Relaxed structures: R-3 ZnPtF6(01-12) on C2/c BiVO4(010)

1 cell of ZnPtF6(01-12) on 1 of BiVO4(010), with [2-1-10] along [001]; the film is strained by +4.6% and −5.0% in the plane and +0.5% along its normal. The learned potential PET-MAD placed the film on the substrate, for up to three pairs of terminations. DFT then relaxed up to 6 Å on each side of the interface, with the rest of the substrate held and the rest of the film rigid, and the same atoms of each slab alone.

The interface (8 Bi, 30 F, 32 O, 5 Pt, 8 V and 5 Zn atoms), relaxed in r2SCAN+rVV10:
88
Lattice="5.1104 0 0 0.0016 5.1177 0 0 0 56" pbc="T T F"
O 2.017 1.145 7.578
O 0.517 3.979 7.583
V 1.276 0.001 8.52
Bi 3.841 2.563 8.554
O 5.075 0.831 9.426
O 2.606 4.291 9.407
O 2.585 1.801 10.366
O 5.09 3.321 10.359
V 1.279 2.558 11.261
Bi 3.837 5.117 11.263
O 0.594 1.327 12.207
O 1.96 3.794 12.201
O 3.12 1.288 13.309
O 4.547 3.829 13.309
Bi 1.278 0 14.226
V 3.834 2.559 14.231
O 0 1.835 15.147
O 2.557 3.282 15.147
O 2.556 0.724 16.186
O 0.001 4.394 16.186
V 3.833 0 17.102
Bi 1.278 2.559 17.107
O 4.546 1.271 18.024
O 3.121 3.847 18.024
O 1.991 1.271 19.091
O 0.566 3.847 19.091
V 1.278 0 20.013
Bi 3.834 2.559 20.008
O 0.001 0.724 20.929
O 2.556 4.394 20.929
O 2.555 1.835 21.968
O 0.001 3.282 21.968
Bi 3.833 0 22.889
V 1.278 2.559 22.884
O 0.565 1.288 23.806
O 1.992 3.83 23.806
O 3.14 1.293 24.842
O 4.527 3.843 24.931
V 3.816 2.538 25.789
Bi 1.284 5.097 25.834
O 5.097 1.853 26.699
O 2.471 3.236 26.677
O 2.711 0.751 27.719
O 0.21 4.441 27.863
Bi 1.341 2.581 28.577
V 3.86 5.048 28.724
O 3.082 3.678 29.303
O 4.252 0.982 29.982
F 0.501 3.809 30.473
F 2.066 1.909 31.556
F 2.893 4.437 31.786
Zn 3.882 1.006 31.981
Pt 1.243 3.548 32.242
F 4.698 2.645 32.705
F 0.405 0.084 32.792
F 3.095 0.784 33.96
F 2.032 3.303 33.986
F 0.339 1.462 35.183
F 4.679 4.039 35.19
Pt 3.822 0.572 35.754
Zn 1.254 3.137 35.813
F 2.942 2.198 36.338
F 2.176 4.826 36.355
F 4.619 0.362 37.532
F 0.467 2.883 37.605
F 2.901 3.537 38.744
F 2.109 1.023 38.788
Zn 3.809 0.114 39.373
Pt 1.265 2.676 39.375
F 4.731 1.813 39.977
F 0.388 4.303 39.96
F 2.065 2.467 41.154
F 3.023 4.988 41.226
F 0.345 0.524 42.366
F 4.664 3.128 42.41
Zn 1.25 2.207 43.007
Pt 3.823 4.775 42.977
F 2.969 1.306 43.569
F 2.208 3.881 43.602
F 4.661 4.535 44.721
F 0.514 1.971 44.867
F 2.155 0.057 46.145
F 2.902 2.632 46.178
Zn 3.895 4.288 46.511
Pt 1.266 1.701 46.695
F 4.75 0.773 47.246
F 0.356 3.331 47.258
F 1.985 1.449 48.424

The strained slab of R-3 ZnPtF6(01-12) alone (30 F, 5 Pt and 5 Zn atoms), relaxed in r2SCAN+rVV10:
40
Lattice="5.1104 0 0 0.0016 5.1177 0 0 0 32" pbc="T T F"
F 0.543 3.897 6.955
F 2.175 2.007 8.117
F 2.89 4.563 8.139
Pt 1.263 3.635 8.683
Zn 3.744 1.05 8.862
F 0.367 0.162 9.223
F 4.732 2.706 9.19
F 2.009 3.349 10.511
F 2.99 0.794 10.66
F 0.319 1.458 11.787
F 4.671 4.038 11.819
Pt 3.816 0.565 12.402
Zn 1.274 3.134 12.357
F 2.946 2.193 12.962
F 2.18 4.821 12.979
F 4.623 0.357 14.156
F 0.47 2.878 14.229
F 2.112 1.018 15.412
F 2.904 3.532 15.368
Zn 3.813 0.109 15.997
Pt 1.269 2.671 15.999
F 4.734 1.808 16.601
F 0.392 4.298 16.584
F 2.068 2.463 17.777
F 3.026 4.983 17.85
F 0.348 0.519 18.99
F 4.668 3.123 19.034
Zn 1.254 2.202 19.631
Pt 3.827 4.77 19.601
F 2.972 1.301 20.193
F 2.212 3.876 20.225
F 4.665 4.53 21.345
F 0.517 1.966 21.491
F 2.159 0.052 22.769
F 2.905 2.627 22.802
Zn 3.898 4.284 23.135
Pt 1.269 1.696 23.319
F 4.754 0.768 23.87
F 0.36 3.326 23.882
F 1.989 1.444 25.048

The interface (8 Bi, 30 F, 32 O, 5 Pt, 8 V and 5 Zn atoms), relaxed in r2SCAN+rVV10:
88
Lattice="5.1104 0 0 0.0016 5.1177 0 0 0 53.76" pbc="T T F"
O 2.406 1.825 6.523
O 0.123 3.327 6.552
V 1.275 2.559 7.478
Bi 3.843 5.098 7.509
O 0.452 1.229 8.364
O 2.111 3.873 8.375
O 3.075 1.259 9.321
O 4.592 3.86 9.322
Bi 1.28 0.001 10.224
V 3.83 2.558 10.22
O 5.068 1.871 11.161
O 2.597 3.245 11.165
O 2.556 0.724 12.252
O 0.001 4.394 12.252
V 3.833 0 13.168
Bi 1.278 2.559 13.173
O 4.546 1.271 14.09
O 3.121 3.847 14.09
O 1.991 1.271 15.158
O 0.566 3.847 15.158
V 1.278 0 16.08
Bi 3.834 2.559 16.075
O 0.001 0.724 16.996
O 2.556 4.394 16.996
O 2.555 1.835 18.034
O 0.001 3.282 18.034
Bi 3.833 0 18.955
V 1.278 2.559 18.95
O 0.565 1.288 19.872
O 1.992 3.83 19.872
O 3.12 1.288 20.94
O 4.547 3.829 20.94
Bi 1.278 0 21.857
V 3.834 2.559 21.862
O 0 1.835 22.778
O 2.557 3.282 22.778
O 5.101 4.438 23.801
O 2.541 0.69 23.909
Bi 1.307 2.533 24.8
V 3.858 5.089 24.755
O 3.195 3.7 25.629
O 4.535 1.221 25.692
O 0.584 3.914 26.747
O 1.922 1.492 26.781
Bi 3.842 2.691 27.553
V 1.458 0.015 27.659
O 2.99 4.601 28.138
O 0.525 0.34 28.991
F 1.808 2.64 29.275
F 4.205 3.394 30.361
F 3.395 0.891 30.482
Zn 0.068 0.026 30.885
Pt 2.568 2.548 31.046
F 1.722 4.218 31.547
F 0.939 1.695 31.644
F 3.393 2.393 32.799
F 4.441 4.923 32.795
F 1.71 0.473 34.012
F 0.928 3.058 34.033
Zn 2.625 2.157 34.623
Pt 0.077 4.711 34.585
F 4.31 1.223 35.164
F 3.544 3.851 35.181
F 1.835 1.908 36.43
F 0.878 4.505 36.358
F 3.476 0.048 37.614
F 4.269 2.562 37.57
Pt 2.633 1.701 38.201
Zn 0.068 4.257 38.199
F 0.988 0.838 38.803
F 1.756 3.328 38.785
F 3.432 1.493 39.979
F 4.39 4.013 40.052
F 0.922 2.153 41.236
F 1.714 4.667 41.192
Zn 2.618 1.232 41.833
Pt 0.081 3.8 41.803
F 4.336 0.331 42.394
F 3.576 2.906 42.427
F 0.919 3.56 43.546
F 1.882 0.996 43.693
F 4.27 1.657 45.004
F 3.525 4.2 44.971
Zn 0.152 3.313 45.337
Pt 2.634 0.726 45.521
F 1.724 2.356 46.084
F 1.01 4.916 46.072
F 3.353 0.474 47.25
